Relaxed structures: GaAs/AlP on GaAs0.55P0.45(110)

Each layer is strained to the substrate's lattice, and an alloy is one quasirandom cell.

Bulk GaAs, strained in its (110) plane (GaAs), relaxed in r2SCAN+rVV10:
{"group": "Imm2", "cell": {"a": 3.927, "b": 4.035, "c": 5.554}, "sites": [["As", "2a", 0, 0, 0.248], ["Ga", "2b", 0, 0.5, 0.002]]}

A superlattice of the two layers (8 Al, 8 As, 8 Ga and 8 P atoms), relaxed in r2SCAN:
32
Lattice="3.9273 0 0 0 5.554 0 0 0 31.4471" pbc="T T T"
Ga 0 0.044 0.98
As 1.964 4.166 0.995
As 0 1.397 3.012
Ga 1.964 2.815 3.024
Ga 0 0.03 5.034
As 1.964 4.172 5.045
As 0 1.392 7.056
Ga 1.964 2.803 7.062
Ga 0 0.025 9.076
As 1.964 4.168 9.082
As 0 1.393 11.094
Ga 1.964 2.805 11.104
Ga 0 0.035 13.115
As 1.964 4.171 13.127
As 0 1.386 15.144
Ga 1.964 2.818 15.16
P 1.964 4.163 17.11
Al 0 5.508 17.128
P 0 1.382 19.021
Al 1.964 2.744 19.01
P 1.964 4.158 20.922
Al 0 5.527 20.93
P 0 1.383 22.841
Al 1.964 2.751 22.836
P 1.964 4.16 24.748
Al 0 5.529 24.753
P 0 1.382 26.667
Al 1.964 2.751 26.659
P 1.964 4.161 28.567
Al 0 5.523 28.578
P 0 1.389 30.477
Al 1.964 2.734 30.46
